Relaxed structures: Fm-3m Au(100) on P4/mmm TiAlN2(001) [rock salt (100)]

5 cells of Au(100) on 5 of TiAlN2(001), with [03-1] along [120]; the film is strained by +0.5% and +0.5% in the plane and −0.9% along its normal. The learned potential PET-MAD placed the film on the substrate, for up to three pairs of terminations. DFT then relaxed up to 6 Å on each side of the interface, with the rest of the substrate held and the rest of the film rigid, and the same atoms of each slab alone.

The interface (Al15Au30N30Ti15), relaxed in r2SCAN+rVV10:
90
Lattice="2.9234 5.8468 0 -5.8468 2.9234 0 0 0 38.4" pbc="T T F"
N -1.466 1.462 7.547
N -4.39 4.386 7.547
N -1.466 4.386 7.547
N 1.457 4.385 7.547
N -1.466 7.309 7.547
Al 0 0.003 7.634
Al -2.924 2.926 7.634
Al 0 2.926 7.634
Al -2.924 5.849 7.634
Al 0 5.849 7.634
N -0.001 0 9.712
Ti -1.462 1.462 9.706
N -2.924 2.923 9.712
N -0.001 2.923 9.712
Ti -4.386 4.385 9.706
Ti -1.462 4.385 9.706
Ti 1.461 4.385 9.706
N -2.924 5.846 9.712
N -0.001 5.846 9.712
Ti -1.462 7.308 9.706
Al 0 0 11.79
N -1.462 1.462 11.79
Al -2.923 2.923 11.79
Al 0 2.923 11.79
N -4.385 4.385 11.79
N -1.462 4.385 11.79
N 1.462 4.385 11.79
Al -2.923 5.847 11.79
Al 0 5.847 11.79
N -1.462 7.308 11.79
Ti -1.462 1.464 13.898
N -5.846 2.923 13.868
N -2.924 2.923 13.859
N 0 2.921 13.859
Ti -4.381 4.385 13.898
Ti -1.461 4.384 13.881
Ti 1.46 4.383 13.898
N -2.923 5.847 13.859
N 0.002 5.845 13.859
Ti -1.46 7.304 13.897
N -1.461 4.383 15.93
N -1.462 1.46 15.963
Al -2.898 2.945 16.02
Al -0.021 2.948 16.019
N -4.384 4.384 15.964
N 1.463 4.382 15.964
Al -2.899 5.819 16.022
Al -0.026 5.822 16.02
N -1.461 7.307 15.965
Al -2.921 8.768 15.994
N -5.846 2.923 17.977
N -2.929 2.931 17.952
N -0.01 2.914 17.952
N 0.009 5.831 17.954
N -2.91 5.852 17.954
Ti -1.459 1.468 18.151
Ti -4.374 4.382 18.163
Ti 1.455 4.386 18.156
Ti -1.463 7.296 18.168
Ti -1.46 4.379 18.539
Au -1.723 2.29 20.713
Au 0.607 4.049 20.709
Au -3.483 4.624 20.711
Au -1.147 6.38 20.708
Au -2.893 8.716 20.655
Au 0.326 1.98 22.748
Au 0.918 6.093 22.748
Au -3.197 6.685 22.75
Au -3.787 2.571 22.75
Au -1.436 4.334 22.774
Au -1.734 2.284 24.772
Au 0.613 4.031 24.772
Au -3.482 4.63 24.772
Au -1.135 6.378 24.772
Au -2.897 8.716 24.791
Au 0.319 1.991 26.802
Au -3.774 2.575 26.802
Au -1.435 4.329 26.802
Au 0.904 6.083 26.802
Au -3.189 6.668 26.802
Au -1.732 2.276 28.848
Au 0.606 4.03 28.848
Au -3.486 4.615 28.848
Au -1.148 6.369 28.848
Au -2.902 8.707 28.848
Au 0.315 1.984 30.862
Au -3.778 2.569 30.862
Au -1.439 4.322 30.862
Au 0.899 6.077 30.862
Au -3.193 6.661 30.862

The strained slab of Fm-3m Au(100) alone (Au30), relaxed in r2SCAN+rVV10:
30
Lattice="2.9234 5.8468 0 -5.8468 2.9234 0 0 0 24" pbc="T T F"
Au -1.72 2.276 6.969
Au 0.618 4.029 6.969
Au -3.473 4.614 6.969
Au -1.135 6.367 6.969
Au -2.889 8.707 6.97
Au 0.326 1.983 8.961
Au -3.767 2.567 8.96
Au -1.429 4.321 8.962
Au 0.91 6.076 8.961
Au -3.183 6.66 8.961
Au -1.722 2.274 10.99
Au 0.616 4.028 10.99
Au -3.477 4.613 10.99
Au -1.138 6.367 10.99
Au -2.892 8.706 10.99
Au 0.323 1.98 13.016
Au -3.77 2.565 13.016
Au -1.431 4.319 13.016
Au 0.908 6.073 13.016
Au -3.185 6.658 13.016
Au -1.729 2.265 15.062
Au 0.61 4.02 15.062
Au -3.483 4.604 15.062
Au -1.144 6.358 15.062
Au -2.898 8.697 15.062
Au 0.318 1.973 17.076
Au -3.774 2.558 17.076
Au -1.436 4.312 17.076
Au 0.903 6.066 17.076
Au -3.19 6.651 17.076

The interface (Al15Au30N30Ti15), relaxed in r2SCAN+rVV10:
90
Lattice="2.9234 5.8468 0 -5.8468 2.9234 0 0 0 38.4" pbc="T T F"
Ti -1.467 1.46 7.609
N -2.929 2.923 7.559
N -0.005 2.923 7.559
Ti -4.39 4.384 7.609
Ti -1.467 4.384 7.609
Ti 1.457 4.384 7.609
N -2.929 5.846 7.559
N -0.005 5.846 7.559
N 2.918 5.846 7.559
Ti -1.467 7.307 7.609
Al 0 0 9.616
N -1.463 1.462 9.617
Al -2.923 2.924 9.616
Al 0 2.923 9.616
N -4.386 4.385 9.617
N -1.463 4.385 9.617
N 1.461 4.385 9.617
Al -2.923 5.847 9.616
Al 0 5.847 9.616
N -1.463 7.309 9.617
N 0 0 11.696
Ti -1.462 1.462 11.696
N -2.923 2.923 11.696
N 0 2.923 11.696
Ti -4.385 4.385 11.696
Ti -1.462 4.385 11.696
Ti 1.462 4.385 11.696
N -2.923 5.847 11.696
N 0 5.847 11.696
Ti -1.462 7.308 11.696
Al 0 0 13.826
N -1.463 1.459 13.775
Al -2.924 2.925 13.819
Al -0.001 2.922 13.814
N -4.385 4.384 13.778
N -1.464 4.388 13.771
N 1.467 4.385 13.777
Al -2.923 5.847 13.821
Al 0.001 5.846 13.817
N -1.464 7.311 13.779
N -2.927 2.926 15.837
N 0 2.92 15.816
N -2.922 5.85 15.844
N 0.003 5.847 15.826
N -0.001 0 15.852
Ti -1.461 1.472 15.983
Ti -4.383 4.392 15.982
Ti -1.458 4.38 15.985
Ti 1.448 4.383 15.979
Ti -1.455 7.302 15.976
N -1.475 1.432 17.97
N -4.408 4.39 17.98
N -1.454 4.396 17.95
N 1.49 4.376 17.973
N -1.46 7.334 17.979
Al 2.922 5.846 18.226
Al -2.927 2.936 18.314
Al 0.005 5.832 18.329
Al -2.912 5.854 18.278
Al -0.019 2.92 18.381
Au -1.744 2.557 20.664
Au 0.6 4.217 20.672
Au -3.4 4.926 20.69
Au -1.037 6.57 20.689
Au 0.049 0.152 20.763
Au 0.343 2.23 22.747
Au -3.727 2.821 22.745
Au -1.394 4.566 22.802
Au 0.929 6.309 22.762
Au -3.147 6.891 22.763
Au 0.061 0.182 24.766
Au -1.688 2.513 24.784
Au 0.655 4.272 24.792
Au -3.452 4.849 24.786
Au -1.112 6.621 24.793
Au 0.354 2.226 26.817
Au -3.739 2.81 26.817
Au -1.4 4.564 26.817
Au 0.939 6.318 26.817
Au -3.154 6.903 26.817
Au 0.057 0.172 28.862
Au -1.697 2.511 28.862
Au 0.641 4.265 28.862
Au -3.451 4.85 28.862
Au -1.113 6.604 28.862
Au 0.35 2.219 30.876
Au -3.743 2.803 30.876
Au -1.405 4.557 30.876
Au 0.934 6.311 30.876
Au -3.159 6.896 30.876
